Relaxed structures: Fm-3m Pt(110) on Pnma MoGe2(001)

8 cells of Pt(110) on 4 of MoGe2(001), with [1-11] along [010]; the film is strained by +4.7% and −4.7% in the plane and +0.0% along its normal. The learned potential PET-MAD placed the film on the substrate, for up to three pairs of terminations. DFT then relaxed up to 6 Å on each side of the interface, with the rest of the substrate held and the rest of the film rigid, and the same atoms of each slab alone.

The interface (Ge48Mo24Pt72), relaxed in r2SCAN+rVV10:
144
Lattice="-6.9025 0 0 -3.4513 -12.6677 0 0 0 38.4" pbc="T T F"
Ge -6.032 -7.203 6.948
Ge -2.581 -7.203 6.948
Ge -6.032 -0.869 6.948
Ge -2.581 -0.869 6.948
Ge -7.757 -11.819 7.701
Ge -4.306 -11.819 7.701
Ge -7.757 -5.485 7.701
Ge -4.306 -5.485 7.701
Ge -9.49 -9.794 8.737
Ge -6.039 -9.794 8.737
Ge -6.039 -3.46 8.737
Ge -2.587 -3.46 8.737
Mo -7.764 -7.866 8.959
Mo -4.312 -7.866 8.959
Mo -4.312 -1.532 8.959
Mo -0.861 -1.532 8.959
Mo -7.764 -11.073 10.248
Mo -4.312 -11.073 10.248
Mo -7.764 -4.739 10.248
Mo -4.312 -4.739 10.248
Ge -6.036 -6.738 10.58
Ge -2.585 -6.738 10.58
Ge -6.037 -0.405 10.58
Ge -2.585 -0.405 10.58
Ge -7.764 -8.63 11.397
Ge -4.312 -8.63 11.397
Ge -4.312 -2.296 11.397
Ge -0.861 -2.296 11.397
Ge -9.489 -10.355 12.09
Ge -6.038 -10.355 12.09
Ge -6.038 -4.021 12.09
Ge -2.587 -4.021 12.09
Ge -7.765 -12.267 12.873
Ge -4.314 -12.267 12.873
Ge -7.765 -5.933 12.873
Ge -4.314 -5.933 12.873
Mo -6.04 -7.916 13.213
Mo -2.588 -7.916 13.213
Mo -6.04 -1.582 13.213
Mo -2.588 -1.582 13.213
Mo -6.043 -4.779 14.529
Mo -9.478 -11.086 14.569
Mo -6.019 -11.072 14.594
Mo -2.624 -4.749 14.579
Ge -7.77 -9.078 14.911
Ge -4.306 -9.081 14.868
Ge -4.345 -2.763 14.9
Ge -0.835 -2.775 14.877
Ge -6.059 -7.183 15.675
Ge -2.622 -7.142 15.677
Ge -6.013 -0.913 15.694
Ge -2.586 -0.855 15.66
Ge -4.276 -11.864 16.394
Ge -7.746 -11.813 16.437
Ge -7.727 -5.424 16.416
Ge -4.438 -5.391 16.479
Ge -2.544 -3.473 16.947
Ge -9.499 -9.96 17.032
Ge -6.058 -9.886 17.132
Mo -4.335 -7.997 17.46
Mo -7.805 -7.923 17.532
Mo -0.863 -1.59 17.476
Mo -4.275 -1.526 17.53
Ge -5.876 -3.537 17.836
Ge -2.979 -6.279 18.642
Mo -8.004 -4.609 18.838
Mo -7.764 -10.862 18.869
Ge -5.534 -12.658 18.988
Ge -6.15 -6.551 19.223
Ge -6.114 -0.796 19.32
Mo -3.583 -3.428 19.352
Mo -2.707 -9.04 19.454
Pt -5.085 -10.333 19.635
Pt -7.014 -8.67 20.164
Pt -1.384 -2.257 20.226
Pt -3.861 -0.84 20.329
Pt -6.096 -3.805 20.475
Pt -9.713 -11.425 20.587
Pt -4.278 -5.681 20.609
Pt -8.733 -6.807 20.692
Pt -4.631 -8.24 21.431
Pt -7.139 -10.964 21.648
Pt -4.992 -12.523 21.753
Pt -1.689 -4.461 21.831
Pt -6.164 -1.358 21.831
Pt -3.924 -3.018 21.938
Pt -9.167 -9.184 22.022
Pt -6.474 -6.236 22.006
Pt -4.684 -10.219 23.181
Pt -6.779 -8.6 23.241
Pt -1.557 -2.154 23.239
Pt -3.757 -0.6 23.221
Pt -9.374 -11.68 23.28
Pt -4.141 -5.396 23.316
Pt -6.275 -3.755 23.287
Pt -1.977 -6.882 23.371
Pt -4.365 -7.801 24.517
Pt -4.768 -12.495 24.638
Pt -6.928 -10.923 24.592
Pt -1.717 -4.528 24.634
Pt -6.054 -1.389 24.634
Pt -9.101 -9.337 24.696
Pt -6.464 -6.163 24.697
Pt -3.887 -2.965 24.666
Pt -9.251 -11.698 26.038
Pt -4.505 -10.115 26.038
Pt -6.662 -8.532 26.038
Pt -1.917 -6.948 26.038
Pt -4.074 -5.365 26.038
Pt -6.231 -3.781 26.038
Pt -1.485 -2.198 26.038
Pt -3.642 -0.614 26.038
Pt -4.717 -12.491 27.4
Pt -6.874 -10.907 27.4
Pt -9.031 -9.324 27.4
Pt -4.286 -7.74 27.4
Pt -6.443 -6.157 27.4
Pt -1.697 -4.573 27.4
Pt -3.854 -2.99 27.4
Pt -6.011 -1.406 27.4
Pt -9.241 -11.698 28.772
Pt -4.496 -10.114 28.772
Pt -6.653 -8.531 28.772
Pt -1.907 -6.948 28.772
Pt -4.064 -5.364 28.772
Pt -6.221 -3.781 28.772
Pt -1.476 -2.197 28.772
Pt -3.633 -0.614 28.772
Pt -4.705 -12.488 30.276
Pt -6.863 -10.905 30.276
Pt -9.02 -9.321 30.276
Pt -4.274 -7.738 30.276
Pt -6.431 -6.154 30.276
Pt -1.686 -4.571 30.276
Pt -3.843 -2.987 30.276
Pt -6 -1.404 30.276
Pt -9.232 -11.697 31.439
Pt -4.487 -10.114 31.439
Pt -6.644 -8.53 31.439
Pt -1.898 -6.947 31.439
Pt -4.055 -5.363 31.439
Pt -6.212 -3.78 31.439
Pt -1.467 -2.196 31.439
Pt -3.624 -0.613 31.439

The strained slab of Fm-3m Pt(110) alone (Pt72), relaxed in r2SCAN+rVV10:
72
Lattice="-6.9025 0 0 -3.4513 -12.6677 0 0 0 24" pbc="T T F"
Pt -8.827 -11.729 6.634
Pt -4.082 -10.145 6.634
Pt -6.239 -8.562 6.634
Pt -8.396 -6.979 6.634
Pt -3.651 -5.395 6.634
Pt -5.807 -3.812 6.634
Pt -1.062 -2.228 6.634
Pt -3.219 -0.644 6.635
Pt -4.362 -12.518 7.771
Pt -6.519 -10.934 7.771
Pt -8.676 -9.351 7.771
Pt -3.93 -7.768 7.771
Pt -6.088 -6.184 7.771
Pt -1.342 -4.601 7.77
Pt -3.499 -3.017 7.77
Pt -5.656 -1.434 7.77
Pt -9.083 -11.711 9.285
Pt -4.338 -10.127 9.285
Pt -6.495 -8.544 9.285
Pt -8.652 -6.96 9.285
Pt -3.906 -5.377 9.285
Pt -6.063 -3.793 9.285
Pt -1.318 -2.21 9.285
Pt -3.475 -0.626 9.285
Pt -4.651 -12.495 10.611
Pt -6.808 -10.912 10.611
Pt -8.965 -9.328 10.611
Pt -4.219 -7.745 10.611
Pt -6.376 -6.161 10.611
Pt -1.631 -4.578 10.611
Pt -3.788 -2.994 10.611
Pt -5.945 -1.411 10.611
Pt -9.237 -11.707 12.001
Pt -4.491 -10.123 12.001
Pt -6.648 -8.54 12.001
Pt -1.903 -6.956 12.001
Pt -4.06 -5.373 12.001
Pt -6.217 -3.789 12.001
Pt -1.472 -2.206 12.001
Pt -3.629 -0.622 12.001
Pt -4.704 -12.499 13.364
Pt -6.861 -10.915 13.364
Pt -9.018 -9.332 13.364
Pt -4.272 -7.748 13.364
Pt -6.429 -6.165 13.364
Pt -1.684 -4.582 13.364
Pt -3.841 -2.998 13.364
Pt -5.998 -1.415 13.364
Pt -9.227 -11.706 14.736
Pt -4.482 -10.123 14.736
Pt -6.639 -8.539 14.736
Pt -8.796 -6.956 14.736
Pt -4.051 -5.372 14.736
Pt -6.208 -3.789 14.736
Pt -1.462 -2.205 14.736
Pt -3.619 -0.622 14.736
Pt -4.692 -12.496 16.24
Pt -6.849 -10.913 16.24
Pt -9.006 -9.33 16.24
Pt -4.261 -7.746 16.24
Pt -6.418 -6.163 16.24
Pt -1.672 -4.579 16.24
Pt -3.829 -2.996 16.24
Pt -5.986 -1.412 16.24
Pt -9.218 -11.705 17.403
Pt -4.473 -10.122 17.403
Pt -6.63 -8.538 17.403
Pt -8.787 -6.955 17.403
Pt -4.042 -5.372 17.403
Pt -6.199 -3.788 17.403
Pt -1.453 -2.205 17.403
Pt -3.61 -0.621 17.403

The interface (Ge48Mo24Pt72), relaxed in r2SCAN+rVV10:
144
Lattice="-6.9025 0 0 -3.4513 -12.6677 0 0 0 38.4" pbc="T T F"
Ge -9.488 -9.882 7.128
Ge -6.037 -9.882 7.128
Ge -6.037 -3.548 7.128
Ge -2.585 -3.548 7.128
Mo -7.764 -8.101 7.298
Mo -4.313 -8.101 7.298
Mo -4.313 -1.767 7.298
Mo -0.862 -1.767 7.298
Ge -6.037 -6.641 8.488
Ge -2.585 -6.641 8.488
Ge -6.037 -0.307 8.488
Ge -2.585 -0.307 8.488
Mo -7.766 -11.029 8.652
Mo -4.314 -11.029 8.652
Mo -7.766 -4.695 8.652
Mo -4.314 -4.695 8.652
Ge -7.764 -8.509 9.753
Ge -4.313 -8.509 9.753
Ge -4.313 -2.175 9.753
Ge -0.862 -2.175 9.753
Ge -9.49 -10.296 10.474
Ge -6.039 -10.296 10.474
Ge -6.039 -3.962 10.474
Ge -2.588 -3.962 10.474
Ge -7.766 -12.235 11.193
Ge -4.314 -12.235 11.193
Ge -7.766 -5.901 11.193
Ge -4.314 -5.901 11.193
Mo -6.04 -7.909 11.638
Mo -2.589 -7.909 11.638
Mo -6.04 -1.575 11.638
Mo -2.589 -1.575 11.638
Mo -9.491 -11.083 12.948
Mo -6.04 -11.083 12.948
Mo -6.04 -4.749 12.948
Mo -2.588 -4.749 12.948
Ge -7.765 -9.1 13.289
Ge -4.314 -9.1 13.289
Ge -4.314 -2.766 13.289
Ge -0.863 -2.766 13.289
Ge -6.03 -7.18 14.073
Ge -2.581 -7.182 14.071
Ge -2.595 -0.851 14.063
Ge -6.054 -0.847 14.06
Ge -7.761 -11.789 14.751
Ge -4.322 -11.791 14.755
Ge -7.764 -5.467 14.777
Ge -4.302 -5.47 14.784
Ge -9.468 -9.892 15.555
Ge -6.029 -9.896 15.558
Ge -6.032 -3.602 15.553
Ge -2.591 -3.607 15.552
Mo -7.748 -7.913 15.881
Mo -4.284 -7.907 15.893
Mo -4.35 -1.604 15.865
Mo -0.875 -1.613 15.878
Mo -4.299 -11.021 17.186
Mo -7.737 -11.039 17.284
Mo -7.726 -4.686 17.284
Mo -4.285 -4.669 17.287
Ge -2.611 -0.316 17.29
Ge -6.046 -0.214 17.255
Ge -5.99 -6.657 17.435
Ge -2.543 -6.648 17.438
Ge -7.697 -8.728 18.394
Ge -4.17 -8.703 18.36
Ge -4.495 -2.352 18.364
Ge -0.687 -2.27 18.385
Ge -5.974 -11.116 19.205
Ge -2.624 -4.047 19.163
Pt -0.258 -0.015 19.456
Ge -7.453 -5.76 19.634
Pt -5.931 -7.748 19.722
Pt -4.077 -0.362 19.659
Ge -8.861 -10.872 19.768
Pt -2.443 -7.533 19.776
Pt -6.07 -3.554 19.763
Pt -4.228 -5.543 20.171
Pt -4.241 -10.074 20.44
Pt -2.036 -1.991 20.387
Pt -6.843 -10.997 21.533
Pt -1.714 -4.58 21.515
Pt -6.004 -1.381 21.528
Pt -8.871 -9.32 21.725
Pt -4.05 -3.136 21.674
Pt -4.199 -7.737 21.849
Pt -6.386 -6.096 21.823
Pt -4.7 -12.499 21.913
Pt -9.188 -11.714 23.036
Pt -6.613 -8.575 23.02
Pt -8.722 -6.924 23.033
Pt -3.669 -0.708 22.962
Pt -4.022 -5.383 23.122
Pt -6.231 -3.752 23.086
Pt -1.482 -2.231 23.075
Pt -4.454 -10.125 23.167
Pt -6.855 -10.963 24.384
Pt -1.647 -4.571 24.413
Pt -5.959 -1.394 24.412
Pt -4.688 -12.516 24.536
Pt -8.949 -9.31 24.465
Pt -4.229 -7.749 24.507
Pt -6.412 -6.181 24.499
Pt -3.82 -3.003 24.47
Pt -9.191 -11.71 25.852
Pt -4.445 -10.127 25.852
Pt -6.602 -8.543 25.852
Pt -8.759 -6.959 25.852
Pt -4.014 -5.376 25.852
Pt -6.171 -3.793 25.852
Pt -1.425 -2.209 25.852
Pt -3.582 -0.626 25.852
Pt -4.657 -12.502 27.215
Pt -6.814 -10.919 27.215
Pt -8.971 -9.335 27.215
Pt -4.226 -7.752 27.215
Pt -6.383 -6.168 27.215
Pt -1.637 -4.585 27.215
Pt -3.794 -3.001 27.215
Pt -5.952 -1.418 27.215
Pt -9.181 -11.709 28.587
Pt -4.436 -10.126 28.587
Pt -6.593 -8.543 28.587
Pt -8.75 -6.959 28.587
Pt -4.004 -5.376 28.587
Pt -6.161 -3.792 28.587
Pt -1.416 -2.209 28.587
Pt -3.573 -0.625 28.587
Pt -4.646 -12.5 30.091
Pt -6.803 -10.916 30.091
Pt -8.96 -9.333 30.091
Pt -4.214 -7.749 30.091
Pt -6.371 -6.166 30.091
Pt -1.626 -4.582 30.091
Pt -3.783 -2.999 30.091
Pt -5.94 -1.415 30.091
Pt -9.172 -11.709 31.254
Pt -4.427 -10.125 31.254
Pt -6.584 -8.542 31.254
Pt -8.741 -6.958 31.254
Pt -3.995 -5.375 31.254
Pt -6.152 -3.791 31.254
Pt -1.407 -2.208 31.254
Pt -3.564 -0.624 31.254
